Relaxed point defects in CoNi7Si8 (P-1)

Each is one defect in a periodic cell, named by the atoms that it adds and removes. Nearby atoms may have rearranged, and its site needn't be the most stable one. Unless it was free, the lattice is the bulk crystal's, which may come from another functional.

Ga in place of one Co atom (Co3GaNi28Si32), relaxed in r2SCAN:
64
Lattice="-4.1197 3.7971 6.6089 8.2423 -7.5958 -0.0011 2.8057 11.3331 6.6082" pbc="T T T"
Si 6.373 -4.581 2.488
Ni 3.373 -3.048 2.467
Si 6.816 -1.516 2.481
Si 2.381 -0.924 2.48
Ni 4.617 -0.706 2.496
Ga -0.698 0.721 2.477
Si 2.716 2.255 2.499
Ni 0.455 3.017 2.478
Ni 7.125 -3.119 4.133
Si 4.901 -2.31 4.13
Ni 8.351 -0.784 4.12
Ni 3.012 0.67 4.134
Si 5.271 0.938 4.108
Co 4.229 3.019 4.122
Si 1.129 4.657 4.119
Si 0.879 1.547 4.252
Ni 4.619 -0.683 5.733
Ni 3.374 -3.047 5.809
Si 6.859 -1.533 5.762
Si 2.367 -0.91 5.769
Ni 6.836 0.723 5.797
Ni -0.752 0.752 5.775
Si 10.269 2.236 5.763
Si 2.755 2.272 5.784
Si 5.771 2.836 5.779
Si -1.785 2.902 5.786
Ni 8.038 3.048 5.768
Ni 0.479 3.112 5.816
Ni 2.716 4.52 5.785
Si 6.135 6.024 5.785
Si 1.68 6.622 5.772
Ni 3.934 6.849 5.783
Si 8.602 4.694 7.33
Si -3.223 5.358 7.321
Ni 2.996 0.68 7.433
Si 5.24 0.869 7.444
Si 0.787 1.53 7.438
Ni -1.103 4.477 7.445
Ni 0.102 6.827 7.429
Ni 7.658 6.809 7.396
Ni 2.33 8.218 7.385
Si 4.584 8.452 7.428
Si 0.126 9.094 7.428
Ni 4.228 3.016 7.458
Ni 6.41 4.442 7.451
Si 1.155 4.694 7.458
Si 4.208 5.284 7.47
Ni 3.561 10.604 7.471
Si 5.834 2.832 9.092
Co 2.705 4.523 9.086
Si 6.159 6.037 9.109
Si 1.68 6.617 9.101
Ni 3.931 6.877 9.084
Ni -1.406 8.308 9.076
Si 2.04 9.639 9.083
Ni -0.132 10.666 9.099
Ni 6.411 4.436 10.737
Si 4.189 5.277 10.706
Si 4.597 8.44 10.745
Si 0.121 9.052 10.744
Ni 3.57 10.592 10.714
Co 7.669 6.795 10.76
Ni 2.341 8.222 10.782
Si 0.362 12.322 10.847

Ga in place of one Ni atom (Co4GaNi27Si32), relaxed in r2SCAN:
64
Lattice="-4.1197 3.7971 6.6089 8.2423 -7.5958 -0.0011 2.8057 11.3331 6.6082" pbc="T T T"
Si 6.468 -4.702 2.465
Ni 3.386 -3.04 2.495
Si 6.795 -1.534 2.464
Si 2.358 -0.872 2.498
Ni 4.604 -0.71 2.494
Co -0.751 0.767 2.451
Si 2.701 2.24 2.51
Ni 0.48 3.096 2.479
Ni 7.112 -3.12 4.122
Si 4.909 -2.305 4.139
Ni 8.319 -0.781 4.097
Si 5.255 0.903 4.124
Si 0.721 1.508 4.122
Co 4.227 2.979 4.138
Si 1.122 4.679 4.125
Ni 2.983 0.676 4.151
Ni 3.37 -3.041 5.782
Si 6.809 -1.551 5.785
Si 2.35 -0.92 5.78
Ni 4.608 -0.707 5.77
Ni 6.839 0.705 5.793
Si 10.274 2.248 5.758
Si 2.677 2.274 5.756
Si 5.799 2.835 5.766
Si -1.801 2.884 5.769
Ni 0.462 3.089 5.777
Ni 8.053 3.055 5.775
Ni 2.721 4.558 5.781
Si 6.301 5.948 5.78
Si 1.524 6.635 5.787
Ga 3.922 6.902 5.774
Ni 2.971 0.682 7.418
Si 5.231 0.868 7.422
Si 0.761 1.526 7.422
Ni 4.216 2.98 7.423
Ni -1.124 4.478 7.434
Si 8.726 4.655 7.441
Si -3.346 5.326 7.448
Ni 7.679 6.803 7.434
Ni 2.322 8.249 7.426
Si 0.113 9.093 7.437
Ni 3.555 10.606 7.433
Ni 6.474 4.426 7.459
Si 1.139 4.672 7.451
Ni 0.076 6.823 7.473
Si 4.279 5.185 7.573
Si 4.589 8.561 7.551
Si 5.82 2.842 9.087
Co 2.691 4.5 9.088
Si 6.189 6.033 9.12
Si 1.683 6.593 9.104
Ni 3.94 6.864 9.076
Ni -1.425 8.294 9.068
Si 2.036 9.862 9.075
Ni -0.174 10.659 9.105
Si 0.162 8.961 10.631
Si 0.497 12.383 10.621
Si 4.202 5.275 10.712
Co 7.693 6.794 10.734
Ni 2.346 8.218 10.702
Si 4.588 8.447 10.739
Ni 3.563 10.594 10.734
Ni 6.464 4.439 10.768
Ni 1.981 12.047 12.409

Ga in place of one Si atom (Co4GaNi28Si31), relaxed in r2SCAN:
64
Lattice="-4.1197 3.7971 6.6089 8.2423 -7.5958 -0.0011 2.8057 11.3331 6.6082" pbc="T T T"
Si 6.448 -4.753 2.492
Ni 3.369 -3.084 2.457
Si 6.825 -1.512 2.476
Ga 2.313 -0.851 2.475
Ni 4.656 -0.71 2.504
Co -0.762 0.753 2.469
Si 2.733 2.241 2.5
Ni 0.479 3.08 2.482
Ni 7.11 -3.122 4.11
Si 4.887 -2.326 4.117
Ni 8.349 -0.784 4.138
Si 5.26 0.93 4.113
Si 0.746 1.491 4.121
Co 4.234 3.02 4.139
Si 1.122 4.669 4.128
Ni 3 0.709 4.184
Si 10.256 2.212 5.736
Ni 3.358 -3.052 5.767
Si 6.806 -1.538 5.764
Si 2.369 -0.929 5.768
Ni 4.615 -0.705 5.76
Ni -0.76 0.744 5.82
Ni 6.833 0.718 5.794
Si 2.699 2.268 5.781
Si -1.776 2.879 5.783
Si 5.795 2.857 5.769
Ni 0.477 3.085 5.782
Ni 8.051 3.053 5.77
Ni 2.71 4.519 5.789
Si 6.123 6.003 5.807
Si 1.699 6.645 5.781
Ni 3.947 6.859 5.777
Ni 3.497 10.586 7.342
Ni 2.978 0.67 7.443
Si 5.228 0.878 7.434
Si 0.774 1.523 7.447
Ni 4.226 3.02 7.436
Ni -1.114 4.521 7.388
Si 8.724 4.645 7.443
Si -3.352 5.303 7.443
Ni 0.102 6.829 7.422
Ni 7.691 6.786 7.401
Ni 2.305 8.238 7.439
Si 4.552 8.464 7.438
Si 0.119 9.092 7.435
Ni 6.462 4.444 7.45
Si 1.135 4.681 7.453
Si 4.229 5.282 7.46
Si 5.819 2.844 9.086
Co 2.71 4.529 9.078
Si 6.203 6.026 9.107
Si 1.676 6.619 9.101
Ni 3.942 6.862 9.089
Ni -1.415 8.304 9.071
Si 2.057 9.858 9.084
Ni -0.172 10.651 9.106
Ni 6.459 4.432 10.726
Si 4.208 5.268 10.713
Ni 2.319 8.247 10.723
Si 4.571 8.453 10.732
Si 0.113 9.047 10.737
Si 0.488 12.281 10.731
Co 7.702 6.771 10.764
Ni 3.504 10.579 10.836

Bi in place of one Co atom (BiCo3Ni28Si32), relaxed in r2SCAN:
64
Lattice="-4.1197 3.7971 6.6089 8.2423 -7.5958 -0.0011 2.8057 11.3331 6.6082" pbc="T T T"
Si 6.282 -4.287 2.49
Ni 3.392 -3.064 2.467
Si 6.821 -1.517 2.483
Si 2.386 -0.947 2.48
Ni 4.622 -0.71 2.494
Si 2.695 2.257 2.498
Ni 0.474 3.087 2.478
Si 4.913 -2.292 4.135
Ni 8.342 -0.784 4.111
Ni 3.031 0.656 4.116
Si 5.284 0.939 4.095
Co 4.235 3.011 4.099
Si 1.145 4.664 4.124
Ni 7.149 -3.097 4.177
Si 0.972 1.57 4.331
Ni 4.639 -0.659 5.715
Ni 3.406 -3.039 5.793
Si 6.903 -1.514 5.77
Si 2.407 -0.901 5.774
Ni 6.834 0.724 5.795
Ni -0.726 0.76 5.793
Si 10.237 2.244 5.763
Si 2.808 2.287 5.78
Si 5.741 2.813 5.781
Si -1.746 2.92 5.785
Ni 8.013 3.017 5.754
Ni 0.499 3.137 5.836
Ni 2.718 4.518 5.789
Si 6.106 6.029 5.781
Si 1.652 6.594 5.767
Ni 3.913 6.82 5.791
Si 8.496 4.721 7.137
Si -3.138 5.385 7.256
Ni 2.344 8.188 7.328
Ni 3.014 0.699 7.396
Si 5.252 0.876 7.443
Si 0.796 1.545 7.433
Ni 6.367 4.429 7.444
Ni 7.649 6.822 7.367
Si 4.6 8.436 7.429
Si 0.121 9.077 7.414
Ni 3.596 10.576 7.426
Ni 4.219 3.016 7.468
Ni -1.086 4.464 7.464
Si 1.166 4.697 7.47
Si 4.199 5.28 7.478
Ni 0.108 6.819 7.451
Si 5.808 2.82 9.092
Co 2.713 4.52 9.087
Si 6.17 6.02 9.109
Si 1.696 6.606 9.098
Ni 3.936 6.879 9.082
Ni -1.405 8.3 9.076
Si 2.048 9.447 9.076
Ni -0.207 10.579 9.093
Bi 1.995 12.066 9.091
Ni 6.369 4.423 10.745
Si 4.183 5.273 10.695
Si 4.616 8.421 10.746
Co 7.66 6.813 10.782
Ni 2.354 8.193 10.829
Si 0.114 9.038 10.751
Ni 3.609 10.563 10.768
Si 0.256 12.351 11.041

Bi in place of one Ni atom (BiCo4Ni27Si32), relaxed in r2SCAN:
64
Lattice="-4.1197 3.7971 6.6089 8.2423 -7.5958 -0.0011 2.8057 11.3331 6.6082" pbc="T T T"
Si 6.431 -4.77 2.495
Ni 3.384 -3.079 2.451
Si 6.836 -1.531 2.479
Ni 4.626 -0.744 2.512
Co -0.78 0.72 2.534
Ni 0.443 3.123 2.509
Si 2.313 -1.101 2.677
Si 2.611 2.453 2.812
Ni 7.101 -3.153 4.097
Si 4.884 -2.357 4.121
Ni 8.387 -0.731 4.116
Si 5.238 0.955 4.117
Si 0.736 1.463 4.114
Co 4.265 3.052 4.145
Si 1.099 4.72 4.127
Ni 2.992 0.634 4.153
Si 6.724 -1.352 5.468
Si -1.827 2.698 5.603
Ni 4.577 -0.68 5.744
Ni 2.761 4.507 5.689
Si 2.336 -0.939 5.784
Ni -0.744 0.716 5.803
Ni 6.846 0.795 5.793
Si 2.726 2.239 5.758
Si 10.304 2.203 5.768
Si 5.795 2.884 5.79
Ni 0.496 3.047 5.751
Ni 8.063 3.06 5.805
Si 6.13 5.987 5.809
Si 1.712 6.655 5.769
Ni 3.956 6.857 5.795
Si 4.42 -2.178 7.447
Ni 2.997 0.656 7.443
Si 5.244 0.902 7.433
Si 0.813 1.493 7.429
Ni 4.208 3.023 7.432
Ni 6.463 4.44 7.442
Bi -1.127 4.554 7.437
Si 8.724 4.628 7.448
Si 1.494 4.701 7.444
Ni 7.688 6.774 7.418
Ni 0.175 6.863 7.421
Ni 2.342 8.244 7.444
Si 4.581 8.476 7.434
Si 0.157 9.098 7.432
Ni 3.566 10.598 7.439
Si 4.239 5.265 7.456
Si 5.814 2.877 9.064
Si 6.174 6.004 9.083
Si 1.692 6.627 9.116
Ni 3.948 6.862 9.053
Ni -1.395 8.394 9.074
Si 2.048 9.832 9.081
Ni -0.173 10.653 9.074
Co 2.747 4.512 9.182
Ni 6.444 4.437 10.734
Si 4.254 5.33 10.73
Co 7.657 6.752 10.699
Ni 2.325 8.242 10.73
Si 4.553 8.36 10.748
Si 0.16 9.092 10.724
Si 0.437 12.204 10.703
Ni 3.516 10.551 10.803
Ni 6.152 8.241 12.331

Bi in place of one Si atom (BiCo4Ni28Si31), relaxed in r2SCAN:
64
Lattice="-4.1197 3.7971 6.6089 8.2423 -7.5958 -0.0011 2.8057 11.3331 6.6082" pbc="T T T"
Si 6.425 -4.732 2.536
Ni 3.384 -3.066 2.485
Si 6.824 -1.517 2.478
Si 2.384 -0.94 2.467
Ni 4.626 -0.711 2.5
Si 2.83 2.308 2.542
Ni 0.448 3.213 2.638
Si 4.919 -2.315 4.119
Ni 8.363 -0.756 4.115
Ni 2.993 0.684 4.09
Si 5.284 0.965 4.083
Si 0.779 1.505 4.125
Ni 7.107 -3.105 4.155
Co 4.249 3.03 4.167
Si 1.139 4.728 4.172
Ni 4.601 -0.583 5.614
Si 6.914 -1.501 5.734
Si 2.342 -0.9 5.744
Ni -0.737 0.725 5.764
Ni 6.838 0.74 5.802
Si 2.709 2.244 5.757
Si 10.256 2.194 5.754
Si -1.756 2.86 5.787
Si 5.8 2.865 5.787
Ni 8.045 3.049 5.782
Ni 0.495 3.082 5.775
Ni 2.728 4.514 5.797
Si 6.162 6.005 5.784
Si 1.706 6.654 5.782
Ni 3.952 6.848 5.784
Ni 2.977 0.676 7.443
Si 5.217 0.912 7.438
Si 0.778 1.516 7.432
Ni 4.215 3.027 7.428
Ni -1.012 4.469 7.439
Ni 6.461 4.457 7.444
Si 1.184 4.682 7.449
Bi -3.428 5.33 7.444
Ni 0.113 6.836 7.424
Ni 7.699 6.79 7.42
Ni 2.309 8.222 7.445
Si 4.611 8.378 7.431
Si 0.121 9.096 7.438
Ni 3.581 10.403 7.44
Si 8.712 4.634 7.457
Si 4.246 5.281 7.455
Si 5.808 2.867 9.069
Co 2.719 4.526 9.069
Si 6.201 6.025 9.111
Si 1.68 6.623 9.101
Ni 3.94 6.852 9.075
Ni -1.412 8.339 9.077
Si 2.003 9.824 9.1
Ni -0.196 10.642 9.11
Co 1.948 12.053 9.226
Ni 6.434 4.433 10.734
Si 4.202 5.287 10.711
Ni 2.309 8.237 10.726
Si 4.522 8.455 10.674
Ni 3.551 10.579 10.719
Co 7.678 6.78 10.79
Si 0.111 9.054 10.753
Si 0.416 12.291 10.78
Ni 6.063 8.245 12.243

Al in place of one Co atom (AlCo3Ni28Si32), relaxed in r2SCAN:
64
Lattice="-4.1197 3.7971 6.6089 8.2423 -7.5958 -0.0011 2.8057 11.3331 6.6082" pbc="T T T"
Si 6.374 -4.632 2.487
Ni 3.363 -3.04 2.468
Si 6.811 -1.514 2.481
Si 2.378 -0.917 2.479
Ni 4.614 -0.704 2.497
Al -0.659 0.717 2.473
Si 2.731 2.252 2.499
Ni 0.461 3 2.478
Ni 7.117 -3.121 4.12
Si 4.89 -2.31 4.132
Ni 8.352 -0.782 4.117
Ni 3.017 0.669 4.139
Si 5.275 0.939 4.111
Co 4.23 3.015 4.131
Si 1.123 4.654 4.117
Si 0.89 1.551 4.258
Ni 4.617 -0.681 5.732
Ni -0.757 0.754 5.745
Ni 3.368 -3.045 5.839
Si 6.857 -1.536 5.755
Si 2.36 -0.908 5.774
Ni 6.838 0.721 5.799
Si 10.271 2.238 5.77
Si 2.752 2.269 5.79
Si 5.775 2.835 5.786
Si -1.791 2.903 5.78
Ni 0.477 3.114 5.818
Ni 8.039 3.05 5.775
Ni 2.717 4.519 5.783
Si 6.137 6.026 5.778
Si 1.684 6.621 5.765
Ni 3.935 6.851 5.778
Si -3.211 5.361 7.316
Ni 2.989 0.678 7.443
Si 5.235 0.865 7.445
Si 0.777 1.532 7.436
Ni -1.097 4.477 7.439
Si 8.6 4.706 7.36
Ni 0.103 6.824 7.421
Ni 7.641 6.82 7.395
Ni 2.332 8.211 7.384
Si 4.587 8.454 7.415
Si 0.13 9.089 7.427
Ni 4.228 3.018 7.46
Ni 6.406 4.448 7.452
Si 1.157 4.695 7.456
Si 4.205 5.289 7.47
Ni 3.563 10.605 7.479
Si 5.841 2.833 9.091
Co 2.703 4.525 9.086
Si 6.154 6.046 9.109
Si 1.677 6.619 9.101
Ni 3.929 6.882 9.084
Ni -1.408 8.306 9.076
Si 2.042 9.63 9.083
Ni -0.115 10.66 9.099
Ni 6.407 4.442 10.736
Si 4.185 5.283 10.707
Si 0.124 9.047 10.747
Ni 3.57 10.595 10.703
Co 7.652 6.803 10.763
Ni 2.343 8.214 10.785
Si 4.6 8.442 10.758
Si 0.362 12.33 10.817

Al in place of one Ni atom (AlCo4Ni27Si32), relaxed in r2SCAN:
64
Lattice="-4.1197 3.7971 6.6089 8.2423 -7.5958 -0.0011 2.8057 11.3331 6.6082" pbc="T T T"
Si 6.424 -4.856 2.38
Si 6.765 -1.422 2.399
Ni 3.37 -3.049 2.465
Si 2.344 -0.9 2.482
Ni 4.578 -0.671 2.472
Co -0.757 0.736 2.467
Si 2.729 2.257 2.483
Ni 0.467 3.093 2.513
Co 4.974 -4.521 4.135
Al 7.136 -3.214 4.114
Si 4.801 -2.252 4.136
Ni 8.343 -0.839 4.131
Ni 2.989 0.683 4.134
Si 5.247 0.948 4.113
Si 0.754 1.485 4.111
Co 4.218 3.025 4.136
Si 1.308 4.685 4.132
Ni 0.471 3.085 5.746
Ni 3.375 -3.056 5.792
Si 2.357 -0.913 5.783
Ni 4.588 -0.665 5.796
Ni -0.743 0.724 5.804
Ni 6.83 0.757 5.791
Si 2.709 2.249 5.78
Si 10.312 2.227 5.751
Si 5.791 2.879 5.76
Ni 8.062 3.051 5.753
Ni 2.741 4.515 5.839
Si 6.137 5.999 5.779
Si 1.7 6.652 5.785
Ni 3.952 6.861 5.772
Si 6.756 -1.46 5.86
Si -1.812 2.77 5.886
Si 5.223 0.901 7.443
Si 0.777 1.523 7.427
Ni 4.234 3.045 7.431
Ni -1.129 4.485 7.406
Ni 6.456 4.451 7.444
Si 8.712 4.605 7.423
Si 1.125 4.7 7.445
Ni 0.108 6.844 7.423
Ni 7.667 6.785 7.389
Ni 2.318 8.242 7.444
Si 0.142 9.108 7.415
Ni 2.976 0.679 7.479
Si -3.358 5.315 7.468
Si 4.251 5.307 7.475
Si 4.564 8.419 7.459
Ni 3.544 10.582 7.466
Ni -1.379 8.315 9.032
Si 5.816 2.853 9.083
Co 2.701 4.564 9.083
Si 6.213 6.036 9.119
Si 1.67 6.637 9.11
Ni 3.948 6.863 9.113
Si 2.024 9.838 9.094
Ni -0.176 10.653 9.102
Ni 6.473 4.443 10.738
Si 4.235 5.247 10.717
Ni 2.333 8.247 10.725
Si 4.591 8.454 10.741
Si 0.118 9.05 10.743
Si 0.497 12.275 10.724
Ni 3.563 10.576 10.753

Al in place of one Si atom (AlCo4Ni28Si31), relaxed in r2SCAN:
64
Lattice="-4.1197 3.7971 6.6089 8.2423 -7.5958 -0.0011 2.8057 11.3331 6.6082" pbc="T T T"
Si 6.45 -4.753 2.491
Ni 3.357 -3.063 2.458
Si 6.814 -1.508 2.476
Al 2.269 -0.837 2.475
Ni 4.633 -0.702 2.504
Co -0.75 0.747 2.469
Si 2.742 2.222 2.501
Ni 0.483 3.074 2.482
Ni 7.108 -3.12 4.106
Si 4.878 -2.319 4.115
Ni 8.349 -0.784 4.131
Si 5.26 0.93 4.114
Si 0.757 1.485 4.121
Co 4.235 3.018 4.142
Si 1.123 4.669 4.124
Ni 3.005 0.702 4.193
Si 10.247 2.207 5.727
Ni 3.358 -3.054 5.772
Si 6.808 -1.536 5.76
Si 2.376 -0.932 5.771
Ni 4.619 -0.705 5.766
Ni -0.759 0.742 5.813
Ni 6.833 0.719 5.794
Si 2.701 2.271 5.785
Si -1.766 2.876 5.779
Si 5.794 2.857 5.773
Ni 0.482 3.086 5.775
Ni 8.05 3.054 5.769
Ni 2.71 4.521 5.789
Si 6.115 5.998 5.816
Si 1.698 6.646 5.777
Ni 3.946 6.859 5.777
Ni 3.5 10.583 7.318
Ni 2.976 0.673 7.446
Si 5.229 0.878 7.438
Si 0.763 1.53 7.449
Ni 4.227 3.02 7.442
Ni -1.108 4.513 7.381
Si 8.725 4.644 7.447
Si -3.342 5.297 7.444
Ni 0.102 6.828 7.419
Ni 7.691 6.789 7.399
Ni 2.304 8.237 7.433
Si 4.553 8.469 7.433
Si 0.121 9.09 7.435
Ni 6.463 4.445 7.459
Si 1.135 4.682 7.453
Si 4.227 5.282 7.463
Si 5.825 2.838 9.085
Co 2.708 4.53 9.078
Si 6.203 6.037 9.108
Si 1.674 6.622 9.102
Ni 3.94 6.865 9.09
Ni -1.412 8.296 9.071
Si 2.077 9.856 9.083
Ni -0.164 10.648 9.106
Ni 6.461 4.432 10.717
Si 4.205 5.268 10.71
Ni 2.318 8.246 10.729
Si 4.571 8.458 10.736
Si 0.115 9.046 10.737
Si 0.489 12.28 10.727
Co 7.702 6.773 10.768
Ni 3.506 10.576 10.858

In in place of one Co atom (Co3InNi28Si32), relaxed in r2SCAN:
64
Lattice="-4.1197 3.7971 6.6089 8.2423 -7.5958 -0.0011 2.8057 11.3331 6.6082" pbc="T T T"
Si 6.329 -4.471 2.489
Ni 3.37 -3.053 2.468
Si 6.805 -1.518 2.48
Si 2.375 -0.931 2.477
Ni 4.611 -0.709 2.494
In -0.712 0.705 2.475
Si 2.714 2.25 2.498
Ni 0.463 3.046 2.476
Ni 7.125 -3.105 4.147
Si 4.89 -2.299 4.136
Ni 8.341 -0.784 4.108
Ni 3.026 0.662 4.131
Si 5.278 0.935 4.104
Co 4.232 3.012 4.113
Si 1.128 4.658 4.113
Si 0.936 1.56 4.289
Ni 4.625 -0.67 5.728
Ni -0.75 0.751 5.745
Ni 3.377 -3.046 5.833
Si 6.878 -1.522 5.76
Si 2.382 -0.906 5.782
Ni 6.831 0.724 5.802
Si 10.247 2.238 5.77
Si 2.777 2.279 5.783
Si 5.751 2.82 5.785
Si -1.767 2.906 5.771
Ni 8.02 3.031 5.769
Ni 0.487 3.125 5.82
Ni 2.712 4.519 5.778
Si 6.115 6.023 5.775
Si 1.659 6.604 5.763
Ni 3.916 6.833 5.778
Si 8.523 4.704 7.259
Si -3.169 5.373 7.284
Ni 2.994 0.695 7.42
Si 5.237 0.869 7.446
Si 0.774 1.538 7.431
Ni 6.367 4.437 7.445
Ni -1.088 4.471 7.444
Ni 0.104 6.82 7.437
Ni 7.638 6.823 7.377
Ni 2.336 8.189 7.35
Si 4.595 8.438 7.413
Si 0.127 9.083 7.429
Ni 3.59 10.576 7.432
Ni 4.217 3.016 7.466
Si 1.162 4.692 7.459
Si 4.19 5.285 7.471
Si 5.823 2.828 9.09
Co 2.703 4.52 9.085
Si 6.158 6.034 9.109
Si 1.684 6.609 9.099
Ni 3.928 6.88 9.081
Ni -1.407 8.304 9.074
Si 2.069 9.522 9.079
Ni -0.162 10.646 9.099
Ni 6.37 4.433 10.744
Si 4.173 5.278 10.701
Si 0.122 9.042 10.741
Ni 3.595 10.567 10.746
Co 7.647 6.811 10.778
Ni 2.346 8.194 10.811
Si 4.607 8.426 10.756
Si 0.284 12.333 10.913

In in place of one Ni atom (Co4InNi27Si32), relaxed in r2SCAN:
64
Lattice="-4.1197 3.7971 6.6089 8.2423 -7.5958 -0.0011 2.8057 11.3331 6.6082" pbc="T T T"
Co -0.734 0.781 2.447
Si 6.484 -4.678 2.463
Ni 3.405 -3.026 2.503
Si 6.788 -1.548 2.46
Si 2.373 -0.845 2.5
Ni 4.611 -0.708 2.494
Si 2.688 2.221 2.518
Ni 0.487 3.097 2.482
Ni 7.111 -3.115 4.13
Si 4.913 -2.294 4.145
Ni 8.297 -0.775 4.071
Si 5.262 0.895 4.127
Si 0.726 1.515 4.127
Co 4.23 2.951 4.126
Si 1.118 4.683 4.126
Ni 2.989 0.671 4.165
Ni 3.371 -3.04 5.781
Si 6.807 -1.542 5.786
Si 2.352 -0.922 5.782
Ni 4.609 -0.702 5.77
Ni -0.786 0.732 5.806
Ni 6.847 0.71 5.794
Si 10.274 2.25 5.758
Si 2.68 2.27 5.757
Si 5.798 2.837 5.765
Si -1.801 2.889 5.77
Ni 0.463 3.094 5.778
Ni 8.052 3.06 5.775
Ni 2.71 4.535 5.78
Si 6.431 5.928 5.784
Si 1.415 6.651 5.792
In 3.916 6.893 5.788
Ni 2.979 0.68 7.41
Si 5.24 0.858 7.418
Si 0.769 1.533 7.422
Ni 4.22 2.945 7.43
Ni -1.126 4.485 7.427
Si 8.74 4.652 7.447
Si -3.345 5.339 7.443
Si 0.105 9.106 7.448
Ni 3.552 10.626 7.433
Ni 6.495 4.411 7.474
Si 1.135 4.673 7.45
Ni 0.053 6.831 7.508
Ni 7.701 6.814 7.455
Ni 2.302 8.277 7.454
Si 4.307 5.114 7.647
Si 4.605 8.626 7.593
Si 5.827 2.827 9.097
Co 2.684 4.487 9.088
Si 6.194 6.053 9.107
Si 1.691 6.581 9.097
Ni 3.942 6.875 9.05
Ni -1.435 8.278 9.069
Si 2.042 9.88 9.088
Ni -0.171 10.67 9.128
Si 0.179 8.898 10.564
Si 0.512 12.433 10.591
Ni 6.439 4.469 10.738
Si 4.195 5.289 10.701
Co 7.694 6.809 10.732
Ni 2.364 8.209 10.691
Si 4.601 8.442 10.732
Ni 3.583 10.604 10.718

In in place of one Si atom (Co4InNi28Si31), relaxed in r2SCAN:
64
Lattice="-4.1197 3.7971 6.6089 8.2423 -7.5958 -0.0011 2.8057 11.3331 6.6082" pbc="T T T"
Si 6.454 -4.75 2.492
Si 6.868 -1.525 2.477
In 2.285 -0.782 2.473
Ni 4.75 -0.712 2.515
Co -0.75 0.749 2.47
Si 2.754 2.234 2.504
Ni 0.49 3.067 2.482
Ni 7.126 -3.13 4.122
Si 4.9 -2.337 4.111
Ni 8.361 -0.779 4.129
Si 5.276 0.949 4.118
Si 0.746 1.492 4.145
Co 4.243 3.032 4.143
Si 1.133 4.665 4.128
Ni 3.026 0.767 4.273
Ni 3.352 -3.053 5.749
Si 6.806 -1.501 5.729
Ni 4.623 -0.696 5.745
Si 10.221 2.196 5.706
Si 2.379 -0.94 5.762
Ni -0.765 0.744 5.843
Ni 6.842 0.735 5.794
Si 2.697 2.308 5.818
Si -1.762 2.872 5.791
Si 5.793 2.863 5.776
Ni 8.045 3.049 5.778
Ni 0.487 3.096 5.796
Ni 2.72 4.538 5.792
Si 6.093 5.988 5.838
Si 1.695 6.651 5.777
Ni 3.94 6.854 5.771
Ni 3.43 10.579 7.248
Ni -1.084 4.583 7.306
Ni 2.992 0.664 7.431
Si 5.238 0.872 7.435
Ni 4.239 3.023 7.447
Si 8.736 4.644 7.444
Si -3.351 5.303 7.419
Ni 0.111 6.842 7.423
Ni 7.7 6.779 7.388
Ni 2.289 8.236 7.435
Si 4.531 8.433 7.418
Si 0.115 9.097 7.444
Si 0.787 1.517 7.459
Ni 6.47 4.437 7.463
Si 1.153 4.696 7.454
Si 4.231 5.282 7.466
Si 5.83 2.833 9.087
Co 2.724 4.538 9.081
Si 6.219 6.015 9.108
Si 1.677 6.628 9.104
Ni 3.941 6.86 9.09
Ni 6.181 8.216 9.062
Ni -1.412 8.299 9.073
Si 2.055 9.859 9.085
Ni -0.166 10.658 9.108
Ni 6.469 4.425 10.715
Si 4.21 5.27 10.71
Ni 2.306 8.247 10.73
Si 0.11 9.054 10.73
Si 0.502 12.278 10.735
Co 7.71 6.762 10.781
Si 4.552 8.422 10.751
Ni 3.441 10.576 10.929

As in place of one Co atom (AsCo3Ni28Si32), relaxed in r2SCAN:
64
Lattice="-4.1197 3.7971 6.6089 8.2423 -7.5958 -0.0011 2.8057 11.3331 6.6082" pbc="T T T"
Si 6.32 -4.428 2.489
Ni 3.386 -3.059 2.469
Si 6.824 -1.51 2.482
Si 2.357 -0.943 2.48
Ni 4.61 -0.711 2.496
Si 2.683 2.258 2.499
Ni 0.449 3.045 2.479
Si 4.915 -2.301 4.131
Ni 8.349 -0.782 4.133
Ni 3.004 0.658 4.118
Si 5.27 0.937 4.099
Co 4.228 3.013 4.11
Si 1.139 4.667 4.127
Ni 7.14 -3.109 4.155
Si 0.866 1.521 4.249
Ni 4.637 -0.676 5.736
Ni 3.403 -3.05 5.774
Si 6.863 -1.531 5.783
Si 2.408 -0.926 5.783
Ni -0.727 0.748 5.806
Ni 6.837 0.723 5.794
Si 10.257 2.233 5.765
Si 2.758 2.272 5.768
Si 5.767 2.835 5.773
Si -1.745 2.888 5.773
Ni 8.037 3.036 5.778
Ni 0.497 3.115 5.813
Ni 2.718 4.52 5.791
Si 6.12 6.022 5.781
Si 1.679 6.623 5.782
Ni 3.936 6.844 5.768
Si 8.598 4.706 7.259
Si -3.234 5.339 7.325
Ni 3.007 0.686 7.414
Si 5.247 0.881 7.44
Si 0.798 1.538 7.435
Ni 4.225 3.019 7.449
Ni 6.411 4.441 7.45
Ni 0.101 6.822 7.444
Ni 7.661 6.811 7.374
Ni 2.34 8.227 7.389
Si 4.599 8.433 7.428
Si 0.128 9.081 7.433
Ni 3.599 10.564 7.396
Ni -1.114 4.463 7.463
Si 1.151 4.693 7.466
Si 4.213 5.287 7.465
Si 5.816 2.83 9.092
Co 2.71 4.526 9.085
Si 6.176 6.026 9.109
Si 1.69 6.621 9.1
Ni 3.942 6.874 9.086
Ni -1.41 8.307 9.076
Si 2.082 9.666 9.088
Ni -0.17 10.611 9.101
As 1.875 12.112 9.073
Ni 6.413 4.434 10.736
Si 4.195 5.276 10.708
Si 4.611 8.421 10.748
Si 0.119 9.04 10.739
Co 7.675 6.799 10.777
Ni 2.348 8.225 10.78
Ni 3.61 10.548 10.793
Si 0.364 12.334 10.902
